Relaxed structures: SrSiF6

In SrSiF6, every Sr atom was replaced by Ca or Ba. Each began in the structure of SrSiF6, and the atoms and the lattice relaxed within its symmetry.

SrSiF6 (R-3), relaxed in r2SCAN (VASP):
{"group": "R-3", "cell": {"a": 5.127, "c": 14.253}, "sites": [["F", "18f", 0.0345, 0.2853, 0.431], ["Si", "3b", 0, 0, 0.5], ["Sr", "3a", 0, 0, 0]]}

SrSiF6 (R-3), relaxed in PBEsol (GPAW):
{"group": "R-3", "cell": {"a": 5.334, "c": 14.267}, "sites": [["F", "18f", 0.0028, 0.7395, 0.5694], ["Si", "3b", 0, 0, 0.5], ["Sr", "3a", 0, 0, 0]]}

SrSiF6 (R-3), relaxed in LDA (Quantum ESPRESSO):
{"group": "R-3", "cell": {"a": 5.013, "c": 14.057}, "sites": [["F", "18f", 0.0363, 0.2907, 0.4304], ["Si", "3b", 0, 0, 0.5], ["Sr", "3a", 0, 0, 0]]}

SrSiF6 (R-3), relaxed in optPBE-vdW (VASP):
{"group": "R-3", "cell": {"a": 5.159, "c": 14.38}, "sites": [["F", "18f", 0.0392, 0.75, 0.4307], ["Si", "3b", 0, 0, 0.5], ["Sr", "3a", 0, 0, 0]]}

CaSiF6 (R-3), relaxed in PBEsol (GPAW):
{"group": "R-3", "cell": {"a": 5.319, "c": 13.725}, "sites": [["Ca", "3a", 0, 0, 0], ["F", "18f", 0.0477, 0.7646, 0.572], ["Si", "3b", 0, 0, 0.5]]}

CaSiF6 (R-3), relaxed in optPBE-vdW (VASP):
{"group": "R-3", "cell": {"a": 5.115, "c": 13.983}, "sites": [["Ca", "3a", 0, 0, 0], ["F", "18f", 0.0047, 0.7283, 0.5712], ["Si", "3b", 0, 0, 0.5]]}

BaSiF6 (R-3), unstable to distortion according to a learned potential, relaxed in PBEsol (GPAW):
{"group": "R-3", "cell": {"a": 5.201, "c": 14.325}, "sites": [["Ba", "3a", 0, 0, 0], ["F", "18f", 0.0312, 0.4574, 0.0974], ["Si", "3b", 0, 0, 0.5]]}

BaSiF6 (R-3), unstable to distortion according to a learned potential, relaxed in LDA (Quantum ESPRESSO):
{"group": "R-3", "cell": {"a": 5.016, "c": 13.802}, "sites": [["Ba", "3a", 0, 0, 0], ["F", "18f", 0.0183, 0.5208, 0.0958], ["Si", "3b", 0, 0, 0.5]]}

BaSiF6 (R-3), unstable to distortion according to a learned potential, relaxed in optPBE-vdW (VASP):
{"group": "R-3", "cell": {"a": 5.216, "c": 14.337}, "sites": [["Ba", "3a", 0, 0, 0], ["F", "18f", 0.0281, 0.5612, 0.0973], ["Si", "3b", 0, 0, 0.5]]}

BaSiF6 (R-3), unstable to distortion according to a learned potential, relaxed in HSE06 (VASP):
{"group": "R-3", "cell": {"a": 5.337, "c": 14.572}, "sites": [["Ba", "3a", 0, 0, 0], ["F", "18f", 0.0503, 0.6085, 0.0993], ["Si", "3b", 0, 0, 0.5]]}

BaSiF6 (R-3), held on the lattice of SrSiF6, relaxed in r2SCAN (VASP):
{"group": "R-3", "cell": {"a": 5.127, "c": 14.252}, "sites": [["Ba", "3a", 0, 0, 0], ["F", "18f", 0.0259, 0.5504, 0.0975], ["Si", "3b", 0, 0, 0.5]]}

BaSiF6 (R-3), held on the lattice of SrSiF6, relaxed in PBEsol (GPAW):
{"group": "R-3", "cell": {"a": 5.314, "c": 14.297}, "sites": [["Ba", "3a", 0, 0, 0], ["F", "18f", 0.0411, 0.5929, 0.0975], ["Si", "3b", 0, 0, 0.5]]}

BaSiF6 (R-3), held on the lattice of SrSiF6, relaxed in optPBE-vdW (VASP):
{"group": "R-3", "cell": {"a": 5.161, "c": 14.372}, "sites": [["Ba", "3a", 0, 0, 0], ["F", "18f", 0.024, 0.476, 0.0972], ["Si", "3b", 0, 0, 0.5]]}

BaSiF6 (R-3), held on the lattice of SrSiF6, relaxed in HSE06 (VASP) (doubtful: it relaxed to a cell whose proportions differ from the given one's by over 8%):
{"group": "R-3", "cell": {"a": 5.606, "c": 14.231}, "sites": [["Ba", "3a", 0, 0, 0], ["F", "18f", 0.0217, 0.2575, 0.4315], ["Si", "3b", 0, 0, 0.5]]}
